Relaxed crystal structures

KSrTiRuO6 (F-43m), relaxed in r2SCAN+U:
{"group": "F-43m", "cell": {"a": 7.804}, "sites": [["K", "4c", 0.25, 0.25, 0.25], ["Sr", "4d", 0.75, 0.75, 0.75], ["Ti", "4b", 0.5, 0.5, 0.5], ["Ru", "4a", 0, 0, 0], ["O", "24f", 0.2492, 0, 0]]}

Sr16Ti9Tc7O48 (Fm-3m), relaxed in r2SCAN+U:
{"group": "Fm-3m", "cell": {"a": 15.737}, "sites": [["Sr", "32f", 0.1245, 0.1245, 0.1245], ["Sr", "32f", 0.375, 0.375, 0.375], ["Ti", "4a", 0, 0, 0], ["Ti", "24e", 0.2495, 0, 0], ["Ti", "8c", 0.25, 0.25, 0.25], ["Tc", "4b", 0.5, 0.5, 0.5], ["Tc", "24d", 0, 0.25, 0.25], ["O", "24e", 0.1246, 0, 0], ["O", "24e", 0.3737, 0, 0], ["O", "96j", 0, 0.1237, 0.2497], ["O", "48g", 0.1262, 0.25, 0.25]]}

Sr8Ti5Tc3O24 (Pmmm), relaxed in r2SCAN+U:
{"group": "Pmmm", "cell": {"a": 5.559, "b": 11.121, "c": 7.857}, "sites": [["Sr", "2s", 0.5, 0, 0.2484], ["Sr", "2t", 0.5, 0.5, 0.2499], ["Sr", "4u", 0, 0.2486, 0.249], ["Ti", "1a", 0, 0, 0], ["Ti", "2o", 0.5, 0.2488, 0], ["Ti", "1c", 0, 0, 0.5], ["Ti", "1g", 0, 0.5, 0.5], ["Tc", "1e", 0, 0.5, 0], ["Tc", "2p", 0.5, 0.2496, 0.5], ["O", "2q", 0, 0, 0.249], ["O", "2r", 0, 0.5, 0.2523], ["O", "4v", 0.5, 0.2487, 0.2473], ["O", "4y", 0.2499, 0.1245, 0], ["O", "4y", 0.2522, 0.3732, 0], ["O", "4z", 0.2469, 0.1235, 0.5], ["O", "4z", 0.2482, 0.3762, 0.5]]}

K2Sr6CrTi4Os3O24 (R-3m), relaxed in r2SCAN+U:
{"group": "R-3m", "cell": {"a": 11.067, "c": 13.559}, "sites": [["K", "6c", 0, 0, 0.2495], ["Sr", "18h", 0.1671, -0.1671, 0.0835], ["Cr", "3a", 0, 0, 0], ["Os", "9d", 0.5, 0, 0.5], ["Ti", "9e", 0.5, 0, 0], ["Ti", "3b", 0, 0, 0.5], ["O", "18h", -0.0854, 0.0854, 0.0809], ["O", "18h", 0.0851, -0.0851, 0.4188], ["O", "36i", 0.2537, 0.2537, 0.2498]]}

MgTi4V7O16 (R-3m), relaxed in r2SCAN+U:
{"group": "R-3m", "cell": {"a": 5.991, "c": 29.675}, "sites": [["Mg", "3a", 0, 0, 0], ["V", "3b", 0, 0, 0.5], ["V", "18h", 0.4996, 0.5004, 0.2501], ["Ti", "6c", 0, 0, 0.1871], ["Ti", "6c", 0, 0, 0.312], ["O", "6c", 0, 0, 0.1248], ["O", "6c", 0, 0, 0.3744], ["O", "18h", -0.1643, 0.1643, 0.0413], ["O", "18h", -0.1662, 0.1662, 0.5417]]}

Ti3V10O16 (R-3m), relaxed in r2SCAN+U:
{"group": "R-3m", "cell": {"a": 6.108, "c": 28.969}, "sites": [["Ti", "3a", 0, 0, 0], ["V", "9e", 0.5, 0, 0], ["V", "3b", 0, 0, 0.5], ["V", "18h", 0.5038, 0.4962, 0.2486], ["Ti", "6c", 0, 0, 0.1909], ["O", "6c", 0, 0, 0.1272], ["O", "6c", 0, 0, 0.3762], ["O", "18h", -0.1551, 0.1551, 0.039], ["O", "18h", -0.1653, 0.1653, 0.5422]]}

Ti3V10O16 (R-3m), relaxed in r2SCANh:
{"group": "R-3m", "cell": {"a": 6.078, "c": 28.776}, "sites": [["Ti", "3a", 0, 0, 0], ["V", "9e", 0.5, 0, 0], ["V", "3b", 0, 0, 0.5], ["V", "18h", 0.504, 0.496, 0.2488], ["Ti", "6c", 0, 0, 0.1911], ["O", "6c", 0, 0, 0.1273], ["O", "6c", 0, 0, 0.3762], ["O", "18h", -0.1556, 0.1556, 0.039], ["O", "18h", -0.1654, 0.1654, 0.5423]]}

TiV2O4 (Imma), relaxed in r2SCAN+U:
{"group": "Imma", "cell": {"a": 5.99, "b": 12.188, "c": 8.586}, "sites": [["V", "4a", 0, 0, 0], ["V", "4e", 0, 0.25, 0.9839], ["V", "8g", 0.25, 0.1281, 0.25], ["Ti", "8h", 0, 0.1182, 0.6221], ["O", "4e", 0, 0.25, 0.227], ["O", "4e", 0, 0.25, 0.7353], ["O", "8h", 0, 1.0017, 0.2481], ["O", "16j", 0.2495, 0.1229, 1.0002]]}

MgTi3V9O16 (R-3m), relaxed in r2SCAN+U:
{"group": "R-3m", "cell": {"a": 6.025, "c": 29.638}, "sites": [["Ti", "3a", 0, 0, 0], ["V", "9e", 0.5, 0, 0], ["Mg", "3b", 0, 0, 0.5], ["V", "18h", 0.5034, 0.4966, 0.2486], ["Ti", "6c", 0, 0, 0.1901], ["O", "6c", 0, 0, 0.1275], ["O", "6c", 0, 0, 0.3759], ["O", "18h", -0.1558, 0.1558, 0.039], ["O", "18h", -0.1632, 0.1632, 0.5414]]}
